Relaxed structures: Si0.0625Ge0.9375/Si0.9375Sn0.0625 on Si0.375Ge0.625(001)

Each layer is strained to the substrate's lattice, and an alloy is one quasirandom cell.

Bulk Si0.9375Sn0.0625, strained in its (001) plane (Si0.9375Sn0.0625), relaxed in r2SCAN+rVV10:
{"group": "C2", "cell": {"a": 11.136, "b": 11.136, "c": 10.89, "beta": 90.0}, "sites": [["Si", "2a", 0, 0.2524, 0], ["Si", "2a", 0, 0.7503, 0], ["Si", "2b", 0, 0.2508, 0.5], ["Si", "2b", 0, 0.7342, 0.5], ["Si", "4c", 0.0013, 0.4983, 0.7526], ["Si", "4c", 0.0076, 0.0073, 0.7586], ["Si", "4c", 0.1227, 0.3753, 0.3723], ["Si", "4c", 0.1229, 0.3748, 0.8777], ["Si", "4c", 0.1247, 0.1273, 0.1228], ["Si", "4c", 0.1249, 0.6226, 0.1221], ["Si", "4c", 0.1253, 0.1278, 0.6282], ["Si", "4c", 0.1253, 0.622, 0.6272], ["Si", "4c", 0.1274, 0.8752, 0.8774], ["Si", "4c", 0.242, 0.2439, 0.7615], ["Si", "4c", 0.2428, 0.5073, 0.4906], ["Si", "4c", 0.2489, 0.4988, 0.9975], ["Si", "4c", 0.2497, 0.2502, 0.2501], ["Sn", "4c", 0.1271, 0.8752, 0.3729]]}

A superlattice of the two layers (45 Ge, 49 Si and 2 Sn atoms), relaxed in r2SCAN:
96
Lattice="7.8743 0 0 0 7.8743 0 0 0 33.393" pbc="T T T"
Ge 3.939 3.942 0.646
Ge 0.001 3.953 0.665
Ge 0.023 7.861 0.703
Ge 3.915 7.872 0.683
Ge 1.974 3.946 2.094
Ge 5.903 3.947 2.097
Si 1.973 7.868 2.1
Ge 5.902 7.867 2.11
Ge 1.971 1.944 3.497
Ge 5.905 1.972 3.525
Ge 1.972 5.934 3.515
Ge 5.904 5.904 3.544
Ge 0.007 1.967 4.948
Ge 3.932 1.967 4.95
Ge 0.007 5.91 4.968
Ge 3.931 5.91 4.965
Ge 0.001 0.011 6.4
Ge 3.937 0.005 6.393
Ge 0.006 3.929 6.395
Ge 3.932 3.935 6.389
Ge 1.973 0.008 7.83
Ge 5.902 0.008 7.83
Ge 1.973 3.93 7.831
Ge 5.902 3.93 7.831
Ge 1.997 1.969 9.279
Ge 5.878 1.965 9.286
Ge 1.969 5.906 9.251
Ge 5.906 5.911 9.258
Ge 0.005 1.964 10.69
Si 3.932 1.965 10.69
Ge 0.005 5.91 10.689
Ge 3.932 5.91 10.689
Ge 0.029 0.001 12.134
Ge 3.907 0.029 12.11
Ge 0.001 3.936 12.115
Ge 3.936 3.908 12.09
Si 1.973 0.006 13.536
Ge 5.9 0.005 13.526
Ge 1.974 3.93 13.541
Ge 5.9 3.93 13.537
Ge 1.974 5.935 14.939
Ge 1.967 1.937 14.955
Ge 5.906 1.96 14.97
Ge 5.899 5.912 14.954
Ge -0.001 1.957 16.405
Ge 3.936 1.957 16.402
Ge 3.936 5.915 16.391
Ge 7.873 5.915 16.386
Si 3.942 3.942 17.758
Si 7.868 3.941 17.763
Si 3.938 7.867 17.791
Si 7.872 7.868 17.795
Si 1.972 3.942 19.065
Si 5.9 3.942 19.11
Si 1.972 7.866 19.122
Si 5.901 7.867 19.129
Si 1.979 1.998 20.409
Si 1.969 5.872 20.434
Si 5.893 1.971 20.452
Si 5.902 5.9 20.475
Si 0.021 1.99 21.733
Si 3.913 1.989 21.791
Si 0.02 5.88 21.791
Si 3.913 5.881 21.799
Si 0.112 0.028 23.031
Si 3.817 0 23.081
Si 0.004 3.901 23.138
Si 3.933 3.933 23.184
Si 1.939 0.025 24.497
Sn 5.924 0.023 24.512
Si 1.945 3.916 24.506
Si 5.93 3.905 24.513
Si 1.851 5.905 25.789
Si 1.962 1.976 25.9
Si 6.033 5.778 25.898
Si 5.905 2.087 26.008
Si 0.02 1.994 27.292
Si 3.913 2 27.3
Si 0.031 5.88 27.285
Sn 3.915 5.886 27.287
Si 0.003 0.005 28.611
Si 3.938 0.122 28.713
Si 0.033 3.933 28.664
Si 3.912 3.824 28.77
Si 1.949 0.026 30
Si 5.929 0.026 29.996
Si 5.931 3.916 30.019
Si 1.949 3.915 30.063
Si 1.969 5.921 31.337
Si 5.908 5.917 31.326
Si 1.939 1.956 31.387
Si 5.938 1.961 31.375
Si 0.001 1.958 32.731
Si 3.939 1.958 32.676
Si 0.002 5.92 32.67
Si 3.938 5.919 32.665
